Relaxed structures from a DFT study of interstitial H near the interface of SiO2 on Si0.5Ge0.5(001) strained to Si

They can include metastable forms and reference structures, such as a clean host or a free molecule. Learned potentials proposed many of the starting structures, and made any amorphous part.

A periodic cell (Ge88H13O138Si178, charge +1), relaxed in HSE06:
417
Lattice="10.8886 10.8886 0 -10.8886 10.8886 0 0.5626 0.159 30.5215" pbc="T T T"
O -8.024 8.154 0.155
O 2.866 8.153 0.151
O -2.513 2.667 0.273
O -2.519 13.558 0.27
Si 1.701 7.075 0.599
Si -6.948 9.308 0.64
Si 3.934 9.312 0.641
Si -6.488 15.041 0.631
Si 4.404 15.04 0.629
Si 1.697 17.964 0.597
Si -9.561 12.097 0.712
Si 1.327 12.096 0.7
Si -1.744 19.988 0.749
Si -3.377 7.337 0.781
Si -1.742 9.104 0.755
Si -3.602 12.423 0.772
Si 7.288 12.422 0.77
Si -3.38 18.224 0.775
Si -1.437 3.775 0.851
Si -1.444 14.666 0.851
Si 2.819 5.403 1.885
Ge 5.626 8.218 1.945
Si 2.816 16.286 1.877
Si -2.569 5.486 2.016
Ge -5.261 8.215 1.951
Ge 0.139 8.225 1.971
Si -8.073 10.86 2.021
Si 2.809 10.86 2.018
Ge -5.176 13.675 2.047
Ge 5.714 13.672 2.044
Si -2.574 16.376 2.015
Ge 0.135 19.11 1.968
Si -2.595 10.819 2.128
Si 8.291 10.815 2.122
Ge 0.125 2.624 2.17
Ge 0.12 13.507 2.159
Ge -6.677 6.761 3.318
Ge 4.216 6.771 3.321
Si 1.548 4.076 3.389
Ge -1.168 6.788 3.437
Si -9.397 9.536 3.433
Si 1.495 9.542 3.438
Ge -6.671 12.273 3.366
Ge 4.215 12.269 3.359
Si 1.543 14.957 3.379
Ge -1.173 17.675 3.437
Si -3.874 4.144 3.468
Si -4 9.547 3.48
Si 6.886 9.545 3.476
Si -3.873 15.038 3.471
Ge -1.251 12.159 3.564
Ge 9.633 12.154 3.559
Ge 0.188 5.39 4.845
Si -8.012 8.166 4.752
Si -2.576 8.191 4.798
Si 2.883 8.176 4.758
Si 2.885 13.642 4.787
Si -7.998 13.652 4.797
Ge -5.32 16.325 4.835
Ge 0.184 16.271 4.838
Ge 5.563 16.314 4.832
Si -2.583 19.077 4.796
Si -2.568 2.759 4.853
Ge 0.163 10.813 4.933
Ge -5.345 10.895 4.864
Ge 5.539 10.893 4.86
Si -2.563 13.655 4.856
Ge 0.152 21.69 4.925
Si -1.22 4.069 6.241
Ge -3.906 6.814 6.218
Ge 1.58 6.806 6.216
Si -6.726 9.51 6.206
Si 4.166 9.518 6.22
Ge -9.335 12.26 6.223
Ge -3.914 12.275 6.244
Ge 1.565 12.268 6.245
Ge 6.965 12.27 6.243
Si -6.687 14.98 6.231
Si 4.19 14.96 6.221
Ge -3.904 17.709 6.233
Ge 1.573 17.682 6.212
Si -1.264 9.492 6.264
Si -1.216 14.961 6.252
Si -1.279 20.373 6.264
Ge 0.158 2.741 7.649
Si -2.574 5.404 7.614
Si 2.888 5.426 7.647
Ge -5.309 8.208 7.619
Ge 0.161 8.174 7.63
Ge 5.586 8.22 7.637
Si -8.035 10.846 7.62
Si -2.577 10.868 7.641
Si 2.867 10.853 7.649
Si 8.292 10.858 7.644
Ge 5.576 13.65 7.64
Ge -5.292 13.666 7.641
Si -2.566 16.301 7.629
Si 2.872 16.285 7.637
Ge 0.143 19.044 7.621
Ge 0.165 13.644 7.67
Si 1.552 4.081 9.03
Ge -1.232 6.78 9.015
Si -3.921 9.54 9.025
Si 1.528 9.522 9.044
Ge -6.693 12.249 8.993
Ge 4.206 12.246 9.045
Ge 9.63 12.243 9.049
Si -3.888 14.98 9.047
Si 6.977 14.975 9.026
Ge 4.212 17.671 9.026
Si 1.515 20.397 9.012
Ge 4.214 6.821 9.065
Si 6.961 9.548 9.067
Ge -1.24 12.246 9.065
Si 1.546 14.979 9.076
Ge -1.231 17.667 9.05
Ge 0.163 5.403 10.426
Si -2.582 8.173 10.387
Si 8.31 8.18 10.423
Ge -5.306 10.895 10.411
Si -7.993 13.637 10.414
Si 8.279 13.64 10.445
Si 2.845 19.051 10.4
Ge 0.137 21.719 10.43
Si 2.869 8.218 10.469
Ge 0.156 10.846 10.466
Ge 5.588 10.892 10.491
Si 2.889 13.632 10.455
Si -2.569 13.653 10.47
Ge -5.258 16.319 10.457
Ge 0.155 16.304 10.495
Ge 5.615 16.301 10.452
Si -6.69 9.503 11.735
Si -1.267 4.102 11.801
Si 4.233 4.077 11.824
Ge -3.877 6.812 11.848
Ge 1.547 6.784 11.848
Si -1.28 9.49 11.799
Si 9.621 9.508 11.83
Ge -9.323 12.23 11.786
Si 4.186 9.572 11.888
Ge 1.576 12.234 11.861
Ge -3.948 12.282 11.856
Ge 6.955 12.3 11.927
Si -1.231 14.971 11.898
Si 4.224 14.971 11.852
Ge -3.871 17.704 11.884
Ge 1.55 17.713 11.902
Ge 0.136 2.741 13.12
Si -8 10.795 13.149
Si 2.942 5.413 13.231
Ge 0.08 8.137 13.206
Ge -5.308 8.239 13.172
Ge 5.607 8.238 13.24
Si -2.649 10.801 13.171
Si 8.297 10.824 13.239
Si -2.547 5.423 13.266
Si 2.874 10.885 13.348
Ge 0.186 13.615 13.252
Ge -5.307 13.695 13.319
Si -2.549 16.318 13.318
Si 2.924 16.3 13.263
Ge 0.087 19.092 13.288
Ge 5.545 13.694 13.375
Si 1.51 4.074 14.505
Ge -1.266 12.137 14.496
Ge 9.692 12.22 14.548
Si 1.464 9.446 14.581
Si -3.97 9.526 14.644
Ge -6.657 12.108 14.582
Si 1.602 14.951 14.644
Ge 4.27 17.749 14.619
Si 1.535 20.447 14.615
Ge -1.258 6.802 14.733
Ge 4.268 6.831 14.652
Si 6.962 9.548 14.694
Si 7.002 15.063 14.715
Ge 4.175 12.29 14.844
Si -3.889 15.029 14.753
Ge -1.228 17.691 14.78
Si 2.65 2.475 15.778
Si 0.045 10.73 15.88
Si -2.501 13.554 15.938
Si 8.351 13.586 15.946
Si 0.286 0.122 15.968
Ge 0.259 5.396 16.018
Si 2.82 8.168 15.991
Si 2.824 19.071 15.98
Ge -5.07 5.731 16.122
Si -2.64 8.239 16.087
Si 8.348 8.297 16.122
Ge -5.27 10.874 16.148
Ge 0.263 16.271 16.075
Ge 5.733 5.626 16.179
Ge 5.643 10.89 16.184
Si 3.01 13.884 16.233
O 1.077 11.778 16.597
O 1.397 1.466 16.66
O -7.397 14.052 16.987
Si -0.911 3.746 17.222
Si -0.807 14.509 17.229
Si 1.805 6.579 17.377
Si -6.891 9.611 17.369
Si 4.008 9.607 17.375
Si -1.486 9.781 17.367
Si 9.571 9.879 17.406
Si -3.595 12.097 17.378
Si 7.33 12.084 17.417
Si 4.233 15.497 17.353
Si 1.834 17.473 17.386
Si 4.17 4.54 17.56
Si 0.796 12.9 17.731
O 2.287 13.554 17.721
Ge -3.956 7.192 17.796
Ge 6.957 7.171 17.775
O 2.961 5.56 17.945
O -2.523 10.958 17.888
O 8.471 10.995 17.891
O 3.081 16.544 17.897
Si 0.694 2.307 18.03
H -7.83 10.58 18.006
H 3.087 10.568 18.041
H -1.368 4.265 18.515
O -4.148 12.976 18.634
H -1.259 14.925 18.567
O 5.02 14.869 18.628
H 1.818 2.982 18.686
O 1.042 7.219 18.656
O -0.94 8.986 18.692
O 6.838 12.937 18.713
O 1.116 18.104 18.701
O -0.806 19.917 18.704
Si -5.557 8.566 18.925
Si 5.359 8.555 18.91
O -5.876 15.011 18.867
O 0.12 1.155 19.02
O 0.312 12.119 19.059
Si -0.28 7.703 19.438
Si 6.315 14.306 19.4
Si -0.226 18.582 19.446
O -3.366 4.503 19.476
O -1.319 6.453 19.506
Si -4.541 14.312 19.455
O -3.303 15.362 19.486
O -1.297 17.358 19.454
Si -2.894 6.053 19.699
Si -2.861 16.927 19.683
O -4.959 9.849 19.768
O 5.958 9.835 19.765
O 4.757 7.519 20.035
O -6.15 7.537 20.058
Si -0.017 1.194 20.648
Si 0.034 12.142 20.647
O 0.186 8.179 20.906
O -4.956 13.883 20.935
O 5.826 13.976 20.883
O 0.174 19.013 20.946
O -1.553 12.068 21.011
O 0.708 2.553 21.106
O 9.307 12.06 21.077
O -10.2 10.748 21.226
O 0.66 13.515 21.182
O -3.141 6.351 21.284
Si -5.235 10.381 21.279
Si 5.634 10.384 21.262
O 0.72 10.805 21.264
O 4.653 11.66 21.307
O -3.114 17.23 21.269
O -6.244 11.635 21.361
O -7.593 13.839 21.479
O 3.247 13.837 21.538
Si 4.557 7.645 21.644
Si -6.328 7.651 21.671
Si -6.15 13.196 21.774
Si 4.706 13.215 21.755
O 1.598 4.912 21.9
Si 0.074 9.456 21.89
O 7.029 10.844 21.908
O -3.829 10.869 21.871
O 1.595 15.858 21.918
Si 0.048 20.307 21.903
Si 1.809 3.296 22.032
O 3.038 7.216 21.975
O 3.035 18.157 22.021
O -5.926 9.164 22.097
O 4.899 9.177 22.058
Si -2.277 11.139 22.136
Si 1.776 14.24 22.086
O -1.504 9.719 22.151
O 9.357 9.685 22.151
Si 8.581 11.102 22.178
O -5.379 6.632 22.473
O 5.535 6.668 22.464
Si -3.879 6.1 22.711
Si -3.86 17.001 22.698
Si 2.325 6.035 22.816
Si 2.322 16.964 22.846
O -3.893 4.537 23.15
O -3.904 15.441 23.147
O 0.819 9.149 23.278
O -5.696 13.423 23.307
O 5.217 13.403 23.278
O 0.794 20.055 23.298
O 1.547 2.736 23.517
O 3.469 5.23 23.622
O 8.743 11.797 23.612
O -2.139 11.852 23.567
O 1.504 13.719 23.584
O 3.461 16.138 23.638
O 1.319 6.665 23.901
O -3.219 6.951 23.916
O 1.325 17.584 23.944
O -3.18 17.848 23.894
Si -4.681 14.393 24.121
Si 6.207 14.377 24.112
H 1.965 3.15 24.277
H 1.949 14.126 24.332
Si 0.66 8.037 24.437
Si 0.663 18.955 24.474
O -0.884 7.743 24.706
O -0.875 18.658 24.768
Si -2.786 12.103 25.016
Si 8.084 12.085 25.049
O 7.211 13.441 24.958
O -3.673 13.454 24.954
Si 3.914 5.108 25.159
Si -2.3 7.223 25.219
O 5.336 15.238 25.167
O -5.547 15.257 25.178
Si 3.922 16.003 25.168
Si -2.3 18.112 25.227
O -3.687 10.812 25.441
O 7.171 10.805 25.471
O 2.744 4.189 25.81
O 4.032 6.563 25.831
O 1.34 8.56 25.785
O 2.749 15.097 25.829
O 4.062 17.457 25.839
O 1.362 19.503 25.8
O -2.125 5.83 26.039
O -1.557 12.34 26.033
O -2.134 16.711 26.032
O 9.311 12.329 26.067
O -2.905 8.382 26.184
O 7.95 8.364 26.189
O -5.427 8.822 26.215
O 5.433 8.816 26.224
H 2.788 10.567 26.314
Si 6.87 9.544 26.449
Si -3.991 9.56 26.433
H -8.065 10.604 26.353
O 0.775 2.665 26.669
O 0.781 13.562 26.682
Si 4.535 7.65 26.921
Si -6.326 7.663 26.921
Si -8.734 9.439 26.941
Si 2.122 9.408 26.918
Si 2.048 3.552 27.119
Si 2.054 14.446 27.132
Si -0.716 2.233 27.169
Si -0.715 13.124 27.158
O -1.493 3.622 27.505
Si -1.885 5.2 27.51
O -7.618 8.41 27.55
O 3.24 8.393 27.548
O -1.502 14.506 27.501
Si -1.891 16.084 27.505
O -7.74 13.511 27.843
O 3.157 13.511 27.844
O -3.971 10.179 27.935
O -5.561 15.038 27.931
O 5.33 15.049 27.928
O -5.463 6.84 28.027
O 5.403 6.826 28.021
O 1.075 9.936 28.035
O 6.903 10.154 27.954
O 1.634 4.76 28.093
O 1.641 15.648 28.112
O 1.11 20.844 28.066
O -0.673 6.041 28.211
O -0.675 16.924 28.2
O -3.257 5.372 28.338
O -5.492 12.349 28.29
O 5.411 12.354 28.278
O -3.264 16.263 28.332
O -0.513 1.186 28.394
O -0.529 12.067 28.378
Si -6.299 13.723 28.536
Si 4.601 13.726 28.53
Si -4.847 16.341 28.599
Si 6.049 16.347 28.602
Si -4.715 11.122 29.016
Si 6.17 11.124 29.019
Si 0.607 5.527 29.068
Si 0.138 10.751 29.068
Si 11.035 10.756 29.085
Si 0.601 16.421 29.069
O -0.968 9.742 29.699
O 9.924 9.737 29.693
O 1.442 6.703 29.796
O -5.772 10.214 29.842
O 5.101 10.235 29.848
O 1.432 17.603 29.792
H -3.109 7.254 29.874
H -3.11 18.137 29.869
O -3.625 11.797 29.991
O 7.266 11.798 29.987
O 0.031 4.476 30.137
O 4.428 14.047 30.108
O -6.476 14.052 30.112
O 0.021 15.374 30.139
H 2.484 2.238 30.226
O 5.777 5.387 30.204
H 2.495 13.141 30.233
O 5.78 16.278 30.206
O -9.931 11.197 30.407
O 0.978 11.199 30.369

A periodic cell (Ge88H13O138Si178, charge -1), relaxed in HSE06:
417
Lattice="10.8886 10.8886 0 -10.8886 10.8886 0 0.5626 0.159 30.5215" pbc="T T T"
O -8.027 8.155 0.145
O 2.865 8.154 0.155
O -2.516 2.67 0.277
O -2.519 13.553 0.267
Si 1.7 7.077 0.61
Si -6.951 9.31 0.635
Si 3.934 9.312 0.648
Si -6.482 15.035 0.65
Si 4.407 15.04 0.632
Si 1.696 17.963 0.594
Si -9.56 12.1 0.716
Si 1.326 12.101 0.709
Si -1.742 19.993 0.749
Si -3.377 7.336 0.782
Si -1.743 9.102 0.754
Si -3.602 12.419 0.776
Si 7.287 12.427 0.785
Si -1.446 14.664 0.846
Si -3.38 18.228 0.774
Si -1.441 3.777 0.861
Si 2.817 5.398 1.888
Ge -5.264 8.216 1.947
Ge 5.625 8.216 1.948
Si 2.816 16.287 1.875
Si -2.573 5.487 2.023
Ge 0.136 8.223 1.976
Si -8.074 10.859 2.021
Si 2.806 10.859 2.022
Si -2.576 16.375 2.01
Ge 0.134 19.109 1.967
Si -2.596 10.815 2.127
Si 8.291 10.815 2.127
Ge -5.173 13.665 2.058
Ge 5.71 13.674 2.055
Ge 0.12 2.62 2.175
Ge 0.117 13.511 2.163
Ge -6.678 6.762 3.317
Ge 4.213 6.765 3.324
Si 1.545 4.071 3.393
Ge -1.171 6.786 3.445
Si -9.398 9.534 3.433
Si 1.49 9.538 3.442
Ge -6.673 12.267 3.373
Ge 4.211 12.266 3.366
Si 1.542 14.959 3.381
Ge -1.176 17.673 3.435
Si -3.876 4.146 3.477
Si -4.003 9.545 3.48
Si 6.884 9.543 3.48
Si -3.872 15.035 3.472
Ge -1.254 12.155 3.562
Ge 9.631 12.152 3.567
Si -8.015 8.164 4.753
Si -2.583 8.188 4.801
Si 2.876 8.169 4.759
Si -8.003 13.645 4.802
Si 2.877 13.64 4.791
Ge -5.323 16.317 4.836
Ge 0.18 16.27 4.838
Ge 5.56 16.317 4.837
Si -2.587 19.071 4.798
Si -2.572 2.756 4.859
Ge 0.185 5.384 4.851
Ge 0.154 10.806 4.933
Ge -5.348 10.889 4.869
Ge 5.536 10.887 4.865
Si -2.568 13.647 4.855
Ge 0.152 21.686 4.93
Si -1.222 4.062 6.249
Ge -3.909 6.815 6.228
Ge 1.576 6.799 6.223
Si -6.73 9.506 6.21
Si 4.16 9.508 6.219
Ge -9.337 12.255 6.231
Ge -3.919 12.272 6.248
Ge 1.553 12.259 6.242
Ge 6.962 12.265 6.247
Si -6.691 14.971 6.235
Si -1.222 14.953 6.247
Si 4.186 14.96 6.221
Ge -3.91 17.7 6.233
Ge 1.569 17.681 6.213
Si -1.274 9.487 6.27
Si -1.281 20.366 6.265
Si -2.575 5.4 7.62
Ge -5.316 8.207 7.627
Ge 0.151 8.165 7.633
Ge 5.573 8.206 7.636
Si -8.039 10.838 7.628
Si 2.856 10.843 7.643
Si -2.59 10.861 7.647
Si 8.29 10.851 7.644
Ge 5.571 13.65 7.64
Ge -5.302 13.655 7.649
Si -2.575 16.285 7.624
Si 2.867 16.283 7.636
Ge 0.139 19.038 7.625
Ge 0.153 2.733 7.66
Si 2.882 5.414 7.653
Ge 0.151 13.63 7.664
Si 1.551 4.068 9.042
Ge -1.232 6.769 9.029
Si -3.938 9.544 9.04
Si 1.519 9.512 9.044
Ge -6.701 12.241 9.008
Ge 4.194 12.24 9.03
Si 6.976 14.969 9.028
Ge -1.238 17.648 9.038
Ge 4.203 17.67 9.032
Si 1.508 20.392 9.018
Ge 4.209 6.805 9.072
Si 6.951 9.535 9.054
Ge -1.258 12.244 9.07
Ge 9.629 12.227 9.057
Si -3.898 14.972 9.052
Si 1.538 14.963 9.059
Ge 0.164 5.388 10.442
Si -2.591 8.17 10.386
Si 8.299 8.16 10.401
Ge -5.326 10.89 10.442
Si -8.004 13.619 10.435
Si 2.88 13.626 10.444
Si 8.28 13.634 10.445
Ge 5.611 16.298 10.449
Si 2.839 19.048 10.41
Ge 0.135 21.707 10.446
Si 2.856 8.202 10.469
Ge 0.148 10.846 10.46
Ge 5.578 10.89 10.466
Si -2.595 13.638 10.485
Ge -5.271 16.296 10.472
Ge 0.149 16.278 10.474
Si -1.252 4.071 11.817
Ge -3.885 6.809 11.849
Si -6.727 9.514 11.772
Si -1.292 9.497 11.792
Si 9.607 9.466 11.81
Ge -9.329 12.215 11.814
Si -6.662 14.943 11.849
Si 4.22 14.959 11.841
Ge 1.557 6.761 11.87
Si 4.178 9.572 11.862
Ge 1.569 12.233 11.856
Ge -3.991 12.298 11.898
Ge 6.952 12.278 11.904
Si -1.243 14.961 11.887
Ge -3.878 17.692 11.876
Ge 1.535 17.683 11.877
Ge 0.113 2.692 13.163
Si -2.545 5.415 13.249
Ge 0.073 8.142 13.184
Ge -5.321 8.234 13.171
Ge 5.593 8.241 13.21
Si -8.068 10.754 13.216
Si -2.668 10.799 13.17
Si 8.291 10.804 13.2
Ge 0.176 13.612 13.248
Si 2.923 16.291 13.248
Si 2.928 5.368 13.269
Si 2.875 10.884 13.334
Ge 5.549 13.681 13.349
Si -2.566 16.293 13.312
Ge 0.083 19.045 13.257
Ge -5.381 13.659 13.405
Si 1.516 4 14.546
Ge -1.289 12.144 14.494
Ge 9.747 12.06 14.55
Ge 4.274 6.844 14.635
Si 1.457 9.45 14.561
Si -3.991 9.529 14.648
Si 1.6 14.948 14.634
Ge 4.258 17.742 14.619
Si 1.382 20.442 14.642
Ge -1.261 6.813 14.706
Si 6.963 9.533 14.661
Ge -6.793 12.101 14.682
Si 7.024 15.025 14.688
Ge 4.19 12.278 14.83
Si -3.921 15.056 14.77
Ge -1.25 17.678 14.758
Si 8.403 13.518 15.84
Si 0.032 10.728 15.862
Si -2.527 13.564 15.938
Si 2.78 19.078 15.934
Si 2.718 2.604 16.023
Ge 0.255 5.405 15.954
Si 2.821 8.18 15.97
Si 0.414 0.216 16.081
Ge -5.054 5.702 16.09
Si -2.649 8.235 16.068
Si 8.393 8.345 16.099
Ge -5.299 10.871 16.149
Ge 0.258 16.272 16.061
Ge 5.879 5.835 16.177
Ge 5.677 10.89 16.167
Si 3.018 13.874 16.213
O -6.871 14.412 16.445
O 1.071 11.763 16.587
Si -0.929 3.753 17.116
Si -0.811 14.504 17.211
Si 1.804 6.567 17.326
Si 4.022 9.618 17.347
Si 9.659 9.909 17.289
Si 4.253 15.479 17.335
Si -6.925 9.59 17.354
Si -1.499 9.777 17.351
Si -3.616 12.093 17.377
Si 7.4 12.082 17.376
Si 1.857 17.466 17.361
O 2.114 2.357 17.529
Si 4.332 4.728 17.464
Si 0.795 12.899 17.707
O 2.289 13.544 17.7
Ge -3.954 7.169 17.776
Ge 7.048 7.299 17.787
O 2.988 5.565 17.865
O -2.525 10.96 17.883
O 8.517 10.983 17.854
O 3.099 16.525 17.873
H -7.839 10.56 18.022
H 3.107 10.579 18.022
H -1.644 4.446 18.189
Si 0.75 2.74 18.325
O 1.052 7.203 18.623
O -4.138 12.984 18.646
H -1.247 14.907 18.559
O 5.041 14.858 18.619
O -0.774 19.896 18.613
O -0.935 8.977 18.672
O 6.888 12.944 18.667
O 1.152 18.076 18.694
O -5.872 15.04 18.81
Si -5.566 8.547 18.892
Si 5.374 8.587 18.899
O 0.324 12.129 19.05
O 0.19 1.452 19.165
H 1.145 3.796 19.287
Si -0.263 7.692 19.407
Si -4.552 14.344 19.419
Si 6.338 14.283 19.38
O -1.263 17.34 19.425
Si -0.21 18.587 19.382
O -3.368 4.496 19.536
O -1.304 6.45 19.517
O -3.309 15.393 19.459
Si -2.881 6.048 19.687
O -4.964 9.838 19.738
Si -2.835 16.952 19.655
O 5.925 9.867 19.79
O 4.767 7.531 20.012
O -6.13 7.524 20.057
Si 0.043 12.147 20.632
Si -0.051 1.249 20.738
O 0.221 8.181 20.872
O -4.998 13.946 20.906
O 5.835 13.906 20.853
O 0.16 19.009 20.9
O -1.543 12.068 21.002
O 9.25 12.046 21.094
Si -5.232 10.389 21.238
O 0.662 13.517 21.186
O 0.631 21.629 21.201
O -3.139 6.388 21.271
Si 5.597 10.377 21.293
O 0.73 10.81 21.252
O -6.217 11.658 21.329
O -3.07 17.236 21.257
O 4.603 11.641 21.366
O 0.609 2.503 21.484
O -7.631 13.814 21.522
O 3.254 13.86 21.523
Si 4.562 7.623 21.618
Si -6.316 7.666 21.66
Si 4.701 13.21 21.747
O -3.82 10.858 21.841
Si -6.157 13.216 21.754
Si 0.088 9.45 21.856
O 1.595 15.865 21.923
Si 0.007 20.293 21.857
O 1.582 4.877 22.043
O 3.051 7.167 21.958
O 6.982 10.831 21.968
O 3.048 18.162 22.019
O -5.935 9.188 22.074
O 4.87 9.151 22.071
O 9.312 9.646 22.127
O -1.494 9.702 22.112
Si -2.268 11.12 22.108
Si 1.782 14.247 22.076
Si 1.821 3.265 22.205
Si 8.548 11.07 22.182
O 5.559 6.655 22.43
O -5.364 6.674 22.499
Si -3.862 6.129 22.696
Si -3.831 17.006 22.671
Si 2.333 16.971 22.839
Si 2.353 6.029 22.866
O -3.889 4.562 23.13
O -3.868 15.45 23.14
O 0.821 9.152 23.254
O -5.67 13.437 23.285
O 5.212 13.432 23.268
O 0.753 20.041 23.259
O 8.756 11.737 23.63
O -2.126 11.81 23.554
O 1.525 13.72 23.578
O 3.471 16.14 23.633
O 1.74 2.74 23.724
O 3.523 5.251 23.664
O -3.174 6.962 23.904
O 1.343 17.592 23.946
O -3.171 17.858 23.883
O 1.388 6.704 23.962
Si -4.651 14.396 24.099
Si 6.22 14.395 24.089
H 1.98 14.129 24.318
H 2.189 3.214 24.428
Si 0.691 8.075 24.444
Si 0.664 18.965 24.451
O -0.845 7.757 24.74
O -0.859 18.64 24.795
O -3.642 13.446 24.925
O 7.234 13.454 24.918
Si -2.769 12.09 24.996
Si 8.095 12.092 25.044
Si 3.976 5.117 25.194
Si -2.274 7.232 25.216
O -5.496 15.247 25.189
O 5.356 15.249 25.161
Si 3.937 16.005 25.159
Si -2.302 18.118 25.22
O -3.679 10.812 25.444
O 7.163 10.838 25.508
O 1.371 8.652 25.772
O 2.769 15.094 25.827
O 4.068 17.457 25.836
O 1.379 19.546 25.758
O 2.803 4.213 25.866
O 4.095 6.569 25.863
O -2.109 5.837 26.036
O -1.538 12.332 26.015
O -2.161 16.718 26.037
O 9.322 12.353 26.06
O -2.896 8.383 26.182
O 7.954 8.382 26.176
O -5.419 8.821 26.218
O 5.439 8.841 26.263
Si -3.984 9.559 26.432
H -8.047 10.627 26.37
H 2.852 10.605 26.393
Si 6.883 9.562 26.467
O 0.788 2.693 26.689
O 0.792 13.562 26.677
Si -6.327 7.664 26.918
Si 2.152 9.439 26.943
Si -8.731 9.454 26.924
Si 4.557 7.664 26.957
Si 2.065 3.564 27.147
Si -0.708 13.121 27.143
Si 2.064 14.447 27.125
Si -0.706 2.248 27.169
O -1.491 3.631 27.512
Si -1.879 5.209 27.509
O -7.624 8.412 27.533
O -1.5 14.503 27.479
Si -1.894 16.08 27.499
O 3.242 8.387 27.564
O 3.164 13.513 27.844
O -3.967 10.177 27.935
O -7.738 13.506 27.871
O 5.34 15.045 27.927
O -5.572 15.055 27.945
O -5.473 6.84 28.03
O 6.928 10.155 27.979
O 1.102 20.843 28.048
O 1.648 4.77 28.122
O 5.425 6.846 28.063
O 1.091 9.948 28.055
O 1.644 15.65 28.103
O -0.667 6.048 28.212
O -0.673 16.918 28.189
O -3.256 5.387 28.328
O 5.415 12.349 28.279
O -5.477 12.358 28.284
O -3.258 16.246 28.345
O -0.509 1.191 28.387
O -0.529 12.068 28.369
Si -6.29 13.726 28.548
Si 4.608 13.724 28.53
Si -4.839 16.345 28.622
Si 6.05 16.349 28.601
Si -4.713 11.123 29.015
Si 6.175 11.125 29.031
Si 0.606 5.536 29.081
Si 0.136 10.76 29.075
Si 11.039 10.76 29.077
Si 0.602 16.416 29.063
O -0.969 9.744 29.697
O 9.929 9.745 29.692
O 1.434 6.717 29.805
O -5.779 10.22 29.833
O 1.429 17.597 29.789
H -3.104 7.25 29.875
O 5.1 10.234 29.85
H -3.111 18.147 29.867
O -3.625 11.793 29.992
O 7.261 11.807 30
O 0.024 4.484 30.144
O -6.457 14.042 30.125
O 4.435 14.047 30.107
O 0.017 15.365 30.125
H 2.489 2.256 30.243
H 2.499 13.137 30.236
O -5.098 16.268 30.225
O 5.785 16.275 30.204
O -9.912 11.202 30.387
O 0.961 11.215 30.38
